Relaxed structures: 4H SiC(10-10) on P42/mnm TiO2(110)

2 cells of SiC(10-10) on 3 of TiO2(110), with [1-210] along [001]; the film is strained by −3.3% and −3.8% in the plane and +1.4% along its normal. The learned potential PET-MAD placed the film on the substrate, for up to three pairs of terminations. DFT then relaxed up to 6 Å on each side of the interface, with the rest of the substrate held and the rest of the film rigid, and the same atoms of each slab alone.

The strained slab of 4H SiC(10-10) alone (56 C and 56 Si atoms), relaxed in r2SCAN+rVV10:
112
Lattice="2.9574 0 0 0 19.463 0 0 0 32" pbc="T T F"
C 0.002 5.632 6.997
C 0.002 15.365 6.996
Si 0.002 3.926 7.12
Si 0.002 13.66 7.12
C 1.48 3.05 7.709
Si 1.48 6.39 7.692
C 1.481 12.785 7.71
Si 1.481 16.123 7.691
C 1.481 8.219 7.928
C 1.481 17.953 7.927
Si 1.481 1.211 8.03
Si 1.481 10.947 8.03
Si 0.002 8.681 8.828
Si 0.002 18.413 8.829
C 0.002 0.788 8.938
C 0.002 10.52 8.936
Si 1.481 3.87 9.637
C 1.481 5.708 9.588
Si 1.481 13.603 9.638
C 1.481 15.441 9.588
Si 0.002 6.271 10.549
Si 0.002 16.003 10.549
C 0.002 3.255 10.562
C 0.002 8.107 10.624
C 0.002 12.987 10.561
C 0.002 17.839 10.625
Si 0.002 1.422 10.67
Si 0.002 11.154 10.67
Si 1.481 8.697 11.53
Si 1.481 18.429 11.53
C 1.481 0.823 11.563
C 1.481 10.555 11.562
Si 0.002 3.852 12.369
C 0.001 5.697 12.354
Si 0.002 13.584 12.369
C 0.001 15.428 12.354
Si 1.481 1.417 13.315
C 1.481 3.257 13.299
Si 1.48 6.283 13.283
C 1.481 8.122 13.3
Si 1.481 11.149 13.315
C 1.481 12.988 13.299
Si 1.48 16.014 13.283
C 1.481 17.854 13.3
C 0.003 0.832 14.244
Si 0.002 8.72 14.229
C 0.003 10.564 14.244
Si 0.002 18.451 14.229
Si 1.48 3.852 15.07
C 1.48 5.697 15.055
Si 1.48 13.584 15.07
C 1.48 15.428 15.055
Si 0.002 1.417 16.016
C 0.002 3.257 15.999
Si 0.002 6.283 15.984
C 0.002 8.122 16
Si 0.002 11.149 16.016
C 0.002 12.988 15.999
Si 0.002 16.014 15.984
C 0.002 17.854 16
C 1.482 0.832 16.944
Si 1.481 8.72 16.93
C 1.482 10.564 16.944
Si 1.481 18.451 16.93
Si 0.002 3.852 17.77
C 0.001 5.697 17.756
Si 0.002 13.584 17.77
C 0.001 15.428 17.756
Si 1.481 1.417 18.716
C 1.481 3.257 18.7
Si 1.48 6.283 18.684
C 1.481 8.122 18.701
Si 1.481 11.149 18.716
C 1.481 12.988 18.7
Si 1.48 16.014 18.684
C 1.481 17.854 18.701
C 0.003 0.832 19.645
Si 0.002 8.72 19.63
C 0.003 10.564 19.645
Si 0.002 18.451 19.63
C 1.48 5.69 20.433
C 1.48 15.421 20.433
Si 1.481 3.828 20.47
Si 1.481 13.56 20.47
Si 0.001 6.28 21.332
Si 0.001 16.011 21.332
C 0.002 3.244 21.368
C 0.002 8.116 21.431
C 0.002 12.975 21.368
C 0.002 17.848 21.431
Si 0.002 1.405 21.46
Si 0.002 11.136 21.46
Si 1.481 8.754 22.345
Si 1.481 18.485 22.345
C 1.481 0.842 22.406
C 1.481 10.574 22.406
C 0.001 5.662 23.059
C 0.001 15.393 23.059
Si 0.001 3.802 23.18
Si 0.001 13.534 23.18
Si 1.479 6.086 23.988
Si 1.479 15.818 23.988
C 1.479 3.352 24.073
C 1.479 13.083 24.073
C 1.481 7.938 24.276
C 1.481 17.67 24.276
Si 1.481 1.57 24.366
Si 1.481 11.302 24.366
Si 0.003 8.816 24.855
Si 0.003 18.548 24.855
C 0.003 0.784 25.017
C 0.003 10.515 25.017
